Relaxed crystal structures

Ga2TeSe4 (I4/m), relaxed in r2SCAN:
{"group": "I4/m", "cell": {"a": 7.656, "c": 6.436}, "sites": [["Ga", "4d", 0, 0.5, 0.25], ["Te", "2a", 0, 0, 0], ["Se", "8h", 0.1676, 0.3305, 0]]}

K2HgSe4 (I-42d), relaxed in r2SCAN:
{"group": "I-42d", "cell": {"a": 11.36, "c": 9.909}, "sites": [["Hg", "4a", 0, 0, 0], ["K", "8d", 0.819, 0.25, 0.125], ["Se", "16e", 0.091, 0.1551, 0.177]]}

Na2HgSe4 (I-42d), relaxed in r2SCAN:
{"group": "I-42d", "cell": {"a": 12.181, "c": 4.925}, "sites": [["Hg", "4a", 0, 0, 0], ["Na", "8d", 0.8577, 0.25, 0.125], ["Se", "16e", 0.078, 0.1751, 0.2869]]}

Ba2PbSe4 (P21/m), relaxed in r2SCAN:
{"group": "P2_1/m", "cell": {"a": 7.563, "b": 7.32, "c": 9.084, "beta": 107.95}, "sites": [["Ba", "2e", 0.7521, 0.25, 0.5613], ["Ba", "2e", 0.7301, 0.25, 0.0601], ["Pb", "2e", 0.2689, 0.25, 0.1953], ["Se", "2e", 0.0773, 0.25, 0.9021], ["Se", "2e", 0.0787, 0.25, 0.3908], ["Se", "4f", 0.5079, -0.0182, 0.2584]]}

Sr2SnSe4 (I41/a), relaxed in r2SCAN:
{"group": "I4_1/a", "origin": 1, "cell": {"a": 7.541, "c": 17.774}, "sites": [["Sn", "4a", 0, 0, 0], ["Sr", "8e", 0, 0, 0.2129], ["Se", "16f", 0.2295, 0.163, 0.0784]]}
